Relaxed structures: amorphous SiO2/HfO2 with an oxide layer of 50% Eu and 50% Ta

Each slab has the added oxide between SiO2 below and HfO2 above. Learned potentials melted, quenched and relaxed it. DFT then relaxed only its middle, for up to 12 steps.

A slab (Eu4Hf24O112Si24Ta4), relaxed in r2SCAN:
168
Lattice="10.5 0 0 0 10.5 0 0 0 30" pbc="T T F"
O 3.003 5.303 5.432
O 2.218 7.992 5.466
O 0.328 6.162 5.665
O 0.389 10.054 5.702
O 3.007 0.001 5.995
O 3.948 2.685 5.986
Si 1.937 6.441 5.97
O 8.006 0.011 6.123
O 5.602 4.932 6.212
O 9.13 8.247 6.191
Si 1.809 9.397 6.228
Si 4.059 4.326 6.278
O 8.254 5.712 6.43
Si 9.542 6.713 6.543
Si 9.46 9.825 6.486
Si 3.913 1.186 6.705
O 5.473 0.71 6.861
Si 6.841 5.403 7.21
Si 6.946 0.243 7.367
O 2.064 6.485 7.595
O 3.537 4.511 7.759
O 1.465 8.93 7.79
O 6.519 6.773 8.033
O 9.767 10.467 7.976
O 10.076 6.903 8.07
O 3.166 1.264 8.15
O 6.835 9.361 8.237
O 7.665 1.368 8.318
O 7.048 4.171 8.265
Si 1.074 7.456 8.431
Si 9.141 1.09 8.992
Si 6.793 7.977 9.092
O 10.055 2.446 9.228
Si 2.887 4.4 9.298
O 1.231 4.503 9.43
Si 3.176 1.274 9.745
O 9.101 4.707 9.716
Si 7.502 4.404 9.811
O 3.088 2.909 10.016
Si 10.388 3.813 9.995
O 1.106 7.827 9.96
O 8.153 7.865 9.996
O 2.033 0.143 10.17
O 3.488 5.665 10.156
O 5.599 8.134 10.183
O 9.245 0.405 10.472
O 4.52 0.716 10.456
O 7.029 5.708 10.634
O 6.989 3.14 10.659
Si 1.747 9.125 10.75
O 3.097 8.35 11.196
Si 8.059 6.84 11.283
Si 3.247 6.685 11.458
O 10.372 3.551 11.665
Si 5.601 8.108 11.805
O 0.557 9.35 11.823
Si 9.842 10.39 11.881
O 9.365 6.404 12.022
Si 4.73 0.562 12.071
Si 6.837 2.868 12.272
O 2.046 6.127 12.284
O 4.644 6.888 12.322
O 7.03 7.533 12.409
O 5.469 9.618 12.413
O 5.676 1.785 12.518
O 8.237 2.045 12.546
O 0.108 1.151 12.747
O 8.61 9.834 12.737
O 3.317 0.659 12.807
Si 9.729 2.528 12.795
O 6.809 4.157 13.19
Eu 0.352 5.404 13.305
O 1.897 3.354 13.764
Hf 2.046 1.221 14.227
O 9.764 3.208 14.247
Eu 6.596 5.86 14.542
Ta 7.782 9.934 14.468
O 1.686 9.859 14.819
O 4.496 5.028 14.85
O 8.91 5.456 14.874
O 6.588 0.69 15.027
Ta 2.925 4.135 15.187
O 1.659 5.636 15.162
O 7.237 8.255 15.159
O 3.451 2.117 15.357
Si 9.068 3.997 15.535
O 9.261 10.178 15.481
O 0.803 1.395 15.932
O 7.809 3.463 16.413
Hf 0.608 9.738 16.432
Eu 5.229 1.569 16.68
O 10.194 3.999 16.736
O 9.777 7.972 16.821
O 7.255 6.291 16.876
O 2.175 3.949 17.011
Ta 7.839 7.977 17.131
O 2.08 8.291 17.059
Eu 0.832 6.191 17.172
O 4.82 3.583 17.43
O 6.133 9.244 17.439
Hf 0.86 2.38 17.609
O 3.749 0.174 17.948
Hf 3.861 8.67 17.929
O 0.834 0.299 18.236
O 8.556 10.121 18.198
Hf 8.544 3.935 18.366
O 4.822 7.079 18.608
Hf 3.503 4.136 18.694
O 6.131 1.277 18.791
O 9.726 2.373 18.804
O 9.573 5.621 18.786
O 2.369 5.871 18.822
O 2.378 2.427 19
O 7.684 7.869 19.094
Ta 6.888 10.081 19.159
O 7.267 3.586 19.736
O 2.855 8.906 19.692
Hf 9.852 0.189 19.777
Hf 2.721 0.554 19.798
O 10.149 8.754 19.968
O 5.696 9.062 20.23
O 4.466 3.681 20.326
Hf 5.993 7.122 20.308
Hf 9.453 6.974 20.353
Hf 2.536 7.07 20.442
Hf 5.854 2.426 20.517
O 7.908 0.392 20.664
O 0.982 0.589 20.846
O 4.338 0.918 20.843
O 4.261 6.245 20.945
O 7.693 6.159 20.927
O 0.77 6.254 20.907
O 2.545 2.041 22.544
O 6.042 2.041 22.541
O 9.543 2.043 22.541
O 2.545 7.288 22.528
O 6.049 7.292 22.527
O 9.552 7.289 22.525
O 2.549 4.759 22.727
O 6.047 4.762 22.72
O 9.547 4.761 22.725
O 2.547 10.014 22.732
O 6.045 10.015 22.736
O 9.548 10.015 22.729
Hf 0.797 0.63 23.023
Hf 4.296 0.63 23.028
Hf 7.797 0.63 23.025
Hf 0.798 5.876 23.008
Hf 4.297 5.878 23.006
Hf 7.797 5.879 23.006
Hf 2.547 3.294 24.126
Hf 6.046 3.297 24.121
Hf 9.545 3.295 24.123
Hf 2.546 8.537 24.116
Hf 6.047 8.539 24.117
Hf 9.549 8.538 24.113
O 0.792 1.996 24.498
O 4.298 1.999 24.501
O 7.794 2.001 24.497
O 0.797 4.439 24.541
O 4.298 4.443 24.542
O 7.794 4.445 24.54
O 0.797 7.24 24.484
O 4.3 7.245 24.479
O 7.8 7.246 24.479
O 0.797 9.682 24.545
O 7.8 9.687 24.546
O 4.293 9.686 24.55

A slab (Eu4Hf24O112Si24Ta4), relaxed in r2SCAN:
168
Lattice="10.5 0 0 0 10.5 0 0 0 29" pbc="T T F"
O 5.545 3.432 5.05
O 0.218 3.483 5.045
O 7.656 1.917 5.118
O 2.867 2.865 5.083
O 0.972 0.906 5.181
O 0.403 8.743 5.238
O 8.999 10.304 5.238
O 10.279 6.094 5.355
O 8.203 4.44 5.454
Si 1.363 2.436 5.572
Si 7.058 3.302 5.666
Si 9.795 4.607 5.805
O 2.228 7.192 5.768
Si 0.024 10.211 5.76
Si 4.264 2.882 5.929
Si 7.805 0.562 5.983
Si 0.621 7.326 5.978
O 6.435 10.212 5.979
O 4.045 9.175 6.228
O 4.459 1.349 6.458
Si 3.308 7.849 6.777
Si 5.028 10.358 6.761
O 4.31 6.599 7.066
O 1.403 2.57 7.193
O 6.815 3.069 7.237
O 4.238 3.925 7.186
O 10.083 4.404 7.417
O 0.079 10.281 7.397
O 8.265 0.832 7.528
O 2.075 5.135 7.598
O 0.199 7.421 7.563
Si 3.682 5.298 7.82
Si 1.043 3.939 7.993
O 2.537 8.238 8.165
O 5.268 10.115 8.34
Si 9.358 0.05 8.449
Si 6.715 3.504 8.779
Si 1.104 7.932 8.822
O 6.868 5.119 9.127
O 8.719 9.344 9.291
O 10.135 1.085 9.425
O 5.362 2.853 9.449
O 3.912 5.44 9.397
O 5.079 7.712 9.546
O 1.2 3.641 9.587
O 0.873 9.299 9.644
O 7.907 2.872 9.679
Si 5.135 9.332 9.783
O 1.037 6.762 9.921
Si 0.977 0.371 10.018
O 2.324 1.168 10.14
Si 4.392 6.561 10.467
Si 7.141 5.885 10.57
O 7.901 7.299 10.594
O 6.524 9.624 10.611
Si 7.978 8.931 10.687
O 3.904 9.546 10.75
Si 4.899 2.708 10.988
Si 1.912 3.57 11.056
O 3.538 3.581 11.195
Si 7.936 3.238 11.256
O 5.68 5.958 11.299
O 8.181 4.873 11.424
Si 1.514 6.532 11.465
O 3.138 6.903 11.455
O 0.534 0.238 11.631
O 4.592 1.395 11.842
O 9.129 2.312 11.773
O 6.386 3.023 11.833
O 1.396 4.94 11.771
O 8.721 9.429 12.059
O 1.271 2.563 12.212
Eu 2.876 0.02 12.284
Si 10.473 1.612 12.311
O 0.49 7.141 12.526
Eu 9.494 5.778 13.528
O 10.116 1.024 13.754
Eu 5.693 1.539 13.803
O 7.643 6.867 13.761
Ta 8.809 10.103 13.896
O 7.004 10.361 13.868
O 8.474 3.555 13.979
O 4.037 0.267 14.244
O 1.825 9.202 14.653
O 9.513 8.693 14.881
O 5.424 5.402 15.093
Ta 6.399 6.927 15.168
O 5.174 8.336 15.243
O 0.474 6.332 15.373
Ta 8.239 2.761 15.647
O 8.588 0.888 15.666
O 6.321 2.773 15.687
Ta 0.692 8.158 15.811
Hf 3.562 9.536 15.786
O 2.57 4.053 15.878
O 9.503 4.125 16.3
O 2.745 0.508 16.722
Eu 4.551 4.102 16.702
O 7.53 6.812 16.661
O 2.437 7.977 16.716
Hf 1.048 4.765 16.767
O 10.331 8.441 17.511
O 8.241 2.424 17.725
O 0.182 0.439 17.892
O 4.578 9.044 17.942
O 0.726 3.221 18
O 4.734 5.952 18.003
O 7.69 9.331 17.995
Hf 1.96 1.561 18.14
O 9.922 5.888 18.082
Hf 8.679 0.535 18.203
O 3.936 2.435 18.243
O 2.027 5.685 18.301
Hf 8.497 7.512 18.264
Hf 3.382 7.407 18.444
Hf 9.097 4.06 18.465
O 7.331 4.834 18.871
O 6.746 0.84 19.127
Hf 5.87 9.399 19.441
O 6.972 7.556 19.567
O 1.781 7.873 19.611
Hf 0.592 9.601 19.595
O 1.977 0.419 19.715
Hf 5.295 2.115 19.674
Hf 5.829 5.818 19.711
Hf 0.61 6.141 19.744
O 9.736 7.623 20.048
O 9.421 0.242 20.052
O 4.521 7.552 20.128
O 4.544 0.411 20.186
O 4.828 4.095 20.164
O 9.951 4.353 20.175
O 0.483 2.343 21.771
O 5.732 2.342 21.769
O 0.485 5.843 21.772
O 5.735 5.844 21.771
O 0.484 9.342 21.77
O 5.735 9.342 21.771
O 3.206 2.34 21.965
O 8.456 2.34 21.964
O 3.205 5.839 21.966
O 8.457 5.839 21.966
O 3.206 9.338 21.966
O 8.456 9.339 21.966
Hf 4.319 0.59 22.253
Hf 9.57 0.59 22.253
Hf 4.32 4.089 22.254
Hf 9.571 4.089 22.254
Hf 4.321 7.589 22.255
Hf 9.57 7.59 22.255
Hf 1.734 2.338 23.354
Hf 6.983 2.338 23.354
Hf 1.734 5.838 23.357
Hf 6.985 5.838 23.356
Hf 1.734 9.336 23.356
Hf 6.984 9.337 23.355
O 0.438 0.592 23.728
O 5.688 0.593 23.727
O 0.438 4.092 23.728
O 5.689 4.092 23.726
O 0.438 7.593 23.73
O 5.687 7.592 23.73
O 2.879 0.588 23.777
O 8.13 0.588 23.777
O 2.88 4.088 23.78
O 8.13 4.088 23.779
O 2.879 7.586 23.779
O 8.129 7.587 23.778

A slab (Eu4Hf24O112Si24Ta4), relaxed in r2SCAN:
168
Lattice="10.5 0 0 0 10.5 0 0 0 29" pbc="T T F"
O 1.528 5.65 5.03
O 10.086 7.745 5.129
O 2.357 2.89 5.231
O 7.409 8.107 5.217
O 4.692 8.739 5.17
O 2.846 0.21 5.278
O 0.362 1.265 5.305
O 2.122 8.178 5.649
O 3.949 4.829 5.654
Si 0.961 7.053 5.711
O 8.904 10.155 5.699
Si 1.901 1.433 5.793
Si 2.369 4.428 5.784
O 8.444 2.309 5.93
O 6.804 4.389 5.943
Si 8.849 8.543 5.85
Si 3.306 9.261 5.877
Si 5.981 8.136 5.981
Si 9.491 1.085 6.15
Si 5.364 5.053 6.424
O 5.612 6.641 6.464
Si 8.04 3.655 6.754
O 9.398 4.539 7.005
O 1.598 4.3 7.24
O 0.579 6.617 7.228
O 6.166 9.104 7.288
O 1.927 1.31 7.426
O 8.875 8.168 7.424
O 3.611 9.394 7.476
O 9.86 1.13 7.737
Si 0.256 5.11 7.743
O 5.057 4.369 7.855
O 7.438 3.297 8.231
Si 4.966 9.235 8.367
Si 0.757 1.27 8.542
Si 6.043 3.852 9.027
O 7.384 6.952 9.015
Si 8.486 8.107 8.989
O 4.936 7.784 9.14
O 5.152 0.028 9.306
O 0.348 5.336 9.336
O 1.195 10.402 9.353
O 0.762 2.468 9.622
O 1.804 7.77 9.729
O 9.761 7.664 9.824
Si 6.02 6.781 9.86
O 7.922 9.326 9.927
O 5.283 2.827 10.04
O 6.034 5.168 9.963
Si 0.559 6.784 10.082
Si 1.852 9.284 10.343
O 3.393 9.532 10.825
Si 4.741 10.45 10.88
Si 1.218 2.727 11.175
O 2.789 3.212 11.216
Si 4.376 2.807 11.422
O 5.994 7.209 11.383
Si 7.758 9.616 11.541
O 0.655 6.445 11.642
O 0.875 9.308 11.64
O 6.143 10.048 11.627
O 4.275 1.221 11.735
O 0.273 3.844 11.843
O 9.013 0.114 11.933
O 0.909 1.378 12.034
Si 0.093 0.009 12.38
Si 0.28 5.252 12.643
O 5.081 3.499 12.706
O 7.706 8.53 12.749
O 3.93 7.073 12.999
Ta 5.869 7.865 13.178
O 1.698 5.183 13.544
O 9.514 5.5 13.545
Si 2.903 6.268 13.911
O 0.259 10.154 13.964
O 5.042 9.245 14.108
O 6.4 6.774 14.58
Hf 5.139 3.679 14.71
O 3.904 5.224 14.716
O 2.24 7.219 15.07
O 3.699 2.574 15.286
O 8.86 3.256 15.263
O 6.419 1.813 15.401
O 0.942 1.863 15.435
Eu 8.348 5.517 15.386
Eu 4.601 0.41 15.492
Eu 1.728 3.867 15.61
Ta 0.686 0.115 15.748
O 2.543 10.228 16.139
O 6.347 4.458 16.159
Eu 4.432 7.286 16.177
O 9.279 0.536 16.253
Ta 8.068 2.032 16.318
O 10.377 5.442 16.393
O 2.686 5.455 16.907
Hf 1.206 6.982 16.942
O 0.07 8.796 16.862
O 5.255 9.268 16.875
O 2.717 8.042 17.714
O 8.119 3.234 17.87
O 4.463 0.895 18.048
O 1.065 3.371 18.011
O 8.112 5.846 17.959
O 5.182 6.372 17.982
O 7.898 8.725 17.991
O 0.881 0.4 18.059
O 7.765 0.713 18.151
O 4.431 3.747 18.324
Hf 6.285 4.66 18.275
Ta 9.51 9.737 18.338
Hf 2.922 9.988 18.253
Hf 9.861 4.696 18.495
Hf 6.159 9.779 18.62
Hf 2.608 4.658 18.744
O 0.925 5.965 18.661
O 4.311 9.08 19.363
O 9.815 8.389 19.537
Hf 0.986 1.882 19.618
Hf 8.126 7.158 19.634
Hf 8.006 2.002 19.737
Hf 4.527 2.135 19.683
O 6.354 3.153 19.724
O 9.78 3.048 19.798
Hf 4.725 7.184 19.788
O 2.636 0.519 20.024
O 9.664 0.513 19.97
O 2.668 3.015 19.989
O 6.491 8.323 19.981
O 6.354 5.797 20.099
O 3.167 5.901 20.134
O 6.209 0.674 20.159
O 9.405 5.656 20.162
O 1.028 1.749 21.79
O 4.529 1.748 21.792
O 8.031 1.751 21.791
O 1.031 6.998 21.789
O 4.53 6.998 21.787
O 8.03 7 21.789
O 1.034 4.472 21.985
O 4.532 4.471 21.986
O 8.032 4.473 21.985
O 1.036 9.723 21.987
O 4.532 9.721 21.987
O 8.032 9.723 21.986
Hf 2.785 0.337 22.277
Hf 6.282 0.337 22.276
Hf 9.784 0.336 22.274
Hf 2.783 5.586 22.273
Hf 6.282 5.587 22.273
Hf 9.783 5.587 22.271
Hf 1.033 3 23.374
Hf 4.532 3.001 23.376
Hf 8.033 3.001 23.374
Hf 1.034 8.25 23.373
Hf 4.532 8.249 23.373
Hf 8.031 8.251 23.373
O 2.78 1.709 23.746
O 6.282 1.708 23.746
O 9.783 1.704 23.746
O 2.784 6.958 23.743
O 6.281 6.957 23.743
O 9.781 6.955 23.744
O 2.783 4.149 23.803
O 6.283 4.149 23.8
O 9.783 4.146 23.797
O 2.783 9.399 23.805
O 6.282 9.398 23.802
O 9.783 9.395 23.797

A slab (Eu4Hf24O112Si24Ta4), relaxed in r2SCAN:
168
Lattice="10.5 0 0 0 10.5 0 0 0 30" pbc="T T F"
O 2.196 9.582 5.396
O 3.457 1.497 5.535
O 4.907 9.695 5.554
O 2.229 6.995 5.681
O 3.56 4.339 5.778
O 10.252 8.343 5.911
Si 3.481 10.419 5.966
Si 1.383 8.343 6.114
O 7.583 8.795 6.166
Si 2.72 5.62 6.444
Si 3.714 2.834 6.465
Si 6.082 9.27 6.631
O 10.402 2.577 6.676
O 9.355 0.16 6.751
O 1.267 4.969 6.765
Si 9.071 9.065 6.822
O 5.261 2.635 6.985
O 6.335 0.138 7.446
Si 0.986 3.529 7.439
Si 9.438 1.567 7.532
O 5.471 8.047 7.494
O 2.467 2.821 7.562
O 3.37 10.364 7.606
O 7.912 2.169 7.684
O 3.667 6.087 7.691
O 1.453 8.596 7.72
Si 6.341 1.71 7.801
O 9.073 8.654 8.41
Si 4.519 7.212 8.503
Si 2.511 9.425 8.624
O 0.241 3.894 8.813
O 10.253 1.353 8.925
O 9.43 6.233 9.151
O 3.45 8.221 9.214
O 5.897 1.871 9.396
O 5.26 6.433 9.707
Si 9.04 7.709 9.71
O 1.759 10.25 9.77
Si 10.139 4.956 9.857
O 7.435 7.732 9.962
Si 0.723 0.948 10.121
O 3.205 4.452 10.535
O 1.631 2.187 10.579
O 9.068 4.119 10.775
O 0.833 5.548 10.774
Si 6.384 6.856 10.777
Si 5.517 1.44 10.894
O 5.53 10.317 11.045
O 9.785 8.052 11.068
O 10.203 0.54 11.279
Si 2.806 3.021 11.276
O 4.06 1.992 11.434
O 7.059 5.613 11.531
Si 2.17 5.25 11.588
O 5.862 7.892 11.917
O 6.497 1.908 12.082
Si 8.351 4.773 12.088
Si 6.337 9.413 12.149
O 7.97 9.682 12.109
O 2.575 6.604 12.377
Si 9.254 0.138 12.469
O 2.14 3.873 12.543
O 9.438 5.568 12.915
O 7.738 3.803 13.217
Eu 9.222 7.622 13.225
O 8.742 1.399 13.297
Si 7.369 2.265 13.408
O 10.204 9.754 13.491
O 5.889 9.859 13.628
Si 2.281 7.313 13.812
O 2.226 8.953 13.818
O 1.858 0.935 13.989
Eu 4.075 0.642 14.168
Si 1.109 10.101 14.298
O 0.83 6.894 14.402
O 7.401 7.769 14.462
O 3.946 2.764 14.736
O 3.579 6.894 14.726
O 6.739 2.147 14.858
Hf 6.344 9.01 15.514
O 0.55 9.994 15.855
O 4.705 10.078 15.867
O 8.022 9.914 16.224
Eu 0.516 5.77 16.291
Ta 3.788 3.251 16.438
O 2.558 4.795 16.42
O 5.097 4.818 16.401
Ta 3.932 6.368 16.511
Eu 7.301 3.444 16.592
O 9.533 7.725 16.823
O 8.9 5.135 16.931
O 5.43 7.543 16.911
O 2.208 7.274 17.002
Ta 9.646 9.566 17.044
O 2.395 2.134 17.154
O 5.36 2.336 17.293
O 8.962 2.111 17.445
Hf 8.681 6.546 18.309
O 6.862 5.644 18.618
O 3.85 6.171 18.638
O 0.566 8.979 18.62
O 0.301 6.245 18.678
O 8.985 10.386 18.737
O 7.4 8.217 18.84
O 0.222 3.541 18.906
O 3.752 3.617 18.887
Hf 2.011 2.444 19.044
Hf 2.008 7.559 18.966
O 3.852 8.622 18.962
Hf 5.574 7.315 19.091
Hf 5.296 2.197 19.249
O 7.279 2.959 19.155
Ta 9.245 2.079 19.269
O 0.569 1.181 19.62
O 5.857 0.388 19.826
O 3.449 1.174 19.753
O 8.875 5.842 20.241
Hf 7.513 9.763 20.285
Hf 7.199 4.65 20.391
Hf 0.25 4.95 20.363
Hf 3.725 4.96 20.41
Hf 0.082 9.903 20.371
Hf 3.995 9.895 20.407
O 2.031 6.129 20.51
O 5.499 5.964 20.66
O 8.793 0.815 20.801
O 2.027 3.577 20.846
O 5.644 8.635 20.839
O 2.014 9 20.775
O 5.436 3.426 20.883
O 9.095 3.46 20.851
O 9.109 8.631 20.903
O 0.291 4.635 22.509
O 3.79 4.634 22.51
O 7.292 4.635 22.509
O 0.291 9.883 22.491
O 3.787 9.882 22.491
O 7.289 9.883 22.493
O 0.292 2.112 22.7
O 3.795 2.109 22.699
O 7.294 2.111 22.701
O 0.291 7.357 22.692
O 3.792 7.357 22.694
O 7.291 7.356 22.693
Hf 2.044 3.226 22.995
Hf 5.543 3.226 22.996
Hf 9.042 3.227 22.995
Hf 2.042 8.474 22.976
Hf 5.542 8.474 22.975
Hf 9.042 8.473 22.976
Hf 0.293 0.637 24.079
Hf 3.793 0.635 24.078
Hf 7.294 0.637 24.08
Hf 0.291 5.893 24.088
Hf 3.791 5.894 24.089
Hf 7.291 5.893 24.09
O 2.043 9.848 24.444
O 5.54 9.848 24.442
O 9.045 9.846 24.444
O 2.043 1.787 24.515
O 5.545 1.786 24.518
O 9.043 1.786 24.517
O 2.04 4.601 24.464
O 5.542 4.602 24.464
O 9.04 4.601 24.465
O 2.041 7.043 24.509
O 5.541 7.044 24.511
O 9.041 7.043 24.511

A slab (Eu4Hf24O112Si24Ta4), relaxed in r2SCAN:
168
Lattice="10.5 0 0 0 10.5 0 0 0 30" pbc="T T F"
O 2.8 1.732 5.383
O 3.78 4.45 5.476
O 2.109 9.531 5.615
O 5.702 6.305 5.731
O 2.849 6.98 5.808
Si 4.111 5.93 6.127
Si 3.501 2.99 6.165
O 8.087 7.658 6.201
Si 2.239 0.499 6.314
O 0.204 7.961 6.513
Si 1.842 8.138 6.457
O 8.111 5.045 6.604
Si 7.133 6.383 6.603
O 0.777 1.049 6.74
O 4.866 2.257 6.655
O 9.102 10.183 6.718
O 8.94 2.442 7.028
Si 9.228 8.556 6.971
Si 9.775 1.052 7.328
O 2.535 3.349 7.43
O 3.264 0.193 7.595
Si 8.142 3.76 7.629
O 4.159 5.885 7.751
O 6.579 3.515 7.907
O 2.259 8.384 8.026
Si 5.511 2.351 8.13
O 6.653 6.576 8.145
O 4.837 8.443 8.159
Si 3.508 9.333 8.489
Si 5.133 6.892 8.594
O 8.918 8.432 8.561
O 6.283 1.079 8.775
O 9.939 0.973 8.947
Si 2.794 3.078 8.999
O 8.663 4.085 9.14
O 4.367 2.756 9.198
O 1.866 1.861 9.467
O 2.433 4.367 9.902
Si 0.494 1.336 10.109
Si 8.513 8.798 10.086
O 3.289 9.56 10.053
O 5.011 6.634 10.162
O 8.053 10.36 10.244
Si 6.873 0.919 10.299
Si 8.824 3.357 10.6
O 7.146 8.046 10.644
O 7.444 2.431 10.759
O 10.145 2.494 10.861
O 0.939 0.066 11.002
O 9.665 8.365 11.075
O 5.764 0.561 11.386
Si 5.916 7.249 11.371
Si 2.423 10 11.352
Si 2.591 4.681 11.508
O 1.806 6.11 11.781
O 8.716 4.368 11.89
O 3.244 0.701 12.009
O 4.1 4.799 11.976
O 1.802 3.445 12.231
Eu 6.043 3.962 12.286
O 6.683 6.191 12.312
O 4.965 8.18 12.262
O 2.372 8.756 12.439
Si 4.729 0.925 12.618
Eu 8.804 7.228 12.714
Si 1.838 7.234 12.937
O 4.982 2.357 13.183
Si 8.954 4.137 13.601
Si 1.322 3.098 13.748
O 0.444 7.435 13.653
O 10.172 3.118 13.777
O 4.853 10.32 13.805
O 3.071 6.889 14.013
Ta 4.283 8.544 14.04
O 7.473 3.713 14.104
O 1.697 1.594 14.229
O 9.236 5.572 14.244
O 1.935 4.304 14.637
O 8.276 8.3 14.562
O 5.693 7.769 14.909
O 3.05 9.159 15.476
Hf 1.688 0.279 15.685
Si 7.128 8.095 15.681
Hf 3.126 5.374 15.798
Eu 10.155 7.131 15.827
O 0.092 9.522 15.755
O 4.757 4.113 15.955
Eu 7.006 4.625 16.231
O 7.559 6.719 16.431
O 1.796 6.74 16.644
O 6.856 9.407 16.572
O 9.037 3.95 16.812
O 3.007 1.278 16.894
O 0.529 1.434 16.938
O 4.477 6.643 17.048
O 8.504 1.165 17.09
O 2.431 4.226 17.294
Hf 4.106 2.837 17.438
Hf 3.011 8.2 17.503
Hf 9.672 9.969 17.518
O 5.768 1.693 17.647
Ta 9.556 2.513 17.822
O 9.427 8.021 17.769
O 1.643 9.657 17.879
O 4.53 9.408 17.98
Ta 6.107 10.407 18.137
Hf 1.824 1.047 18.732
O 7.012 5.176 18.679
O 10.375 5.747 18.703
O 4.462 4.411 18.788
O 7.936 9.906 18.762
Hf 1.741 5.32 18.874
Hf 5.153 6.326 19.026
O 10.263 0.563 19.09
O 0.676 2.849 19.108
O 3.075 6.956 19.136
Hf 8.648 6.6 19.216
O 3.375 2.198 19.278
O 8.625 2.773 19.59
O 6.618 7.661 19.58
O 5.911 10.293 20.081
Hf 7.149 3.993 20.433
O 8.983 8.051 20.525
Ta 7.567 9.264 20.54
Hf 3.989 3.587 20.616
Hf 10.267 1.732 20.704
O 2.193 4.789 20.679
O 1.578 0.88 20.806
O 5.712 2.688 20.761
O 5.351 5.326 20.9
O 8.564 5.389 20.886
O 8.759 0.328 21.066
O 0.106 4.067 22.589
O 3.607 4.067 22.586
O 7.107 4.066 22.588
O 0.106 9.317 22.586
O 3.607 9.315 22.587
O 7.106 9.316 22.587
O 0.107 1.344 22.783
O 3.607 1.343 22.782
O 7.107 1.343 22.784
O 0.108 6.595 22.78
O 3.607 6.593 22.784
O 7.108 6.593 22.784
Hf 1.856 0.231 23.068
Hf 5.357 0.23 23.071
Hf 8.856 0.232 23.071
Hf 1.856 5.481 23.071
Hf 5.357 5.481 23.071
Hf 8.858 5.48 23.071
Hf 0.107 2.817 24.172
Hf 3.607 2.816 24.17
Hf 7.107 2.818 24.172
Hf 0.107 8.066 24.169
Hf 3.607 8.067 24.171
Hf 7.109 8.065 24.171
O 1.86 4.111 24.544
O 5.353 4.111 24.544
O 8.854 4.112 24.546
O 1.855 9.361 24.542
O 5.356 9.361 24.544
O 8.856 9.361 24.544
O 1.856 1.67 24.594
O 5.357 1.67 24.595
O 8.857 1.672 24.596
O 1.856 6.92 24.596
O 5.358 6.92 24.596
O 8.86 6.92 24.596
